Relaxed structures: Sb3AsTe3

In Sb3AsTe3, every Te atom was replaced by S or Se. Each began in the structure of Sb3AsTe3, and the atoms and the lattice relaxed within its symmetry.

Sb3AsTe3 (R-3m), relaxed in rev-vdW-DF2 (VASP):
{"group": "R-3m", "cell": {"a": 4.248, "c": 82.276}, "sites": [["As", "6c", 0, 0, 0.3215], ["Sb", "6c", 0, 0, 0.0284], ["Sb", "6c", 0, 0, 0.2537], ["Sb", "6c", 0, 0, 0.462], ["Te", "6c", 0, 0, 0.1041], ["Te", "6c", 0, 0, 0.1835], ["Te", "6c", 0, 0, 0.3916]]}

Sb3AsS3 (R-3m), relaxed in r2SCAN+D3(BJ) (VASP):
{"group": "R-3m", "cell": {"a": 3.918, "c": 78.963}, "sites": [["As", "6c", 0, 0, 0.3188], ["S", "6c", 0, 0, 0.1086], ["S", "6c", 0, 0, 0.1844], ["S", "6c", 0, 0, 0.4016], ["Sb", "6c", 0, 0, 0.0329], ["Sb", "6c", 0, 0, 0.247], ["Sb", "6c", 0, 0, 0.4646]]}

Sb3AsS3 (R-3m), relaxed in rev-vdW-DF2 (VASP):
{"group": "R-3m", "cell": {"a": 3.965, "c": 76.912}, "sites": [["As", "6c", 0, 0, 0.319], ["S", "6c", 0, 0, 0.1078], ["S", "6c", 0, 0, 0.1838], ["S", "6c", 0, 0, 0.3996], ["Sb", "6c", 0, 0, 0.0335], ["Sb", "6c", 0, 0, 0.2482], ["Sb", "6c", 0, 0, 0.4646]]}

Sb3AsSe3 (R-3m), relaxed in r2SCAN+D3(BJ) (VASP):
{"group": "R-3m", "cell": {"a": 4.022, "c": 80.527}, "sites": [["As", "6c", 0, 0, 0.3197], ["Sb", "6c", 0, 0, 0.0312], ["Sb", "6c", 0, 0, 0.2496], ["Sb", "6c", 0, 0, 0.4634], ["Se", "6c", 0, 0, 0.1067], ["Se", "6c", 0, 0, 0.1842], ["Se", "6c", 0, 0, 0.3977]]}

Sb3AsSe3 (R-3m), relaxed in rev-vdW-DF2 (VASP):
{"group": "R-3m", "cell": {"a": 4.069, "c": 78.788}, "sites": [["As", "6c", 0, 0, 0.3199], ["Sb", "6c", 0, 0, 0.0316], ["Sb", "6c", 0, 0, 0.2503], ["Sb", "6c", 0, 0, 0.4638], ["Se", "6c", 0, 0, 0.1065], ["Se", "6c", 0, 0, 0.1831], ["Se", "6c", 0, 0, 0.3962]]}

Sb3AsSe3 (R-3m), held on the lattice of Sb3AsTe3, relaxed in r2SCAN+D3(BJ) (VASP):
{"group": "R-3m", "cell": {"a": 4.208, "c": 83.197}, "sites": [["As", "6c", 0, 0, 0.3201], ["Sb", "6c", 0, 0, 0.0294], ["Sb", "6c", 0, 0, 0.2558], ["Sb", "6c", 0, 0, 0.4543], ["Se", "6c", 0, 0, 0.0989], ["Se", "6c", 0, 0, 0.195], ["Se", "6c", 0, 0, 0.393]]}

Sb3AsSe3 (R-3m), held on the lattice of Sb3AsTe3, relaxed in rev-vdW-DF2 (VASP):
{"group": "R-3m", "cell": {"a": 4.248, "c": 82.279}, "sites": [["As", "6c", 0, 0, 0.3204], ["Sb", "6c", 0, 0, 0.0296], ["Sb", "6c", 0, 0, 0.2562], ["Sb", "6c", 0, 0, 0.4546], ["Se", "6c", 0, 0, 0.0988], ["Se", "6c", 0, 0, 0.1944], ["Se", "6c", 0, 0, 0.3921]]}
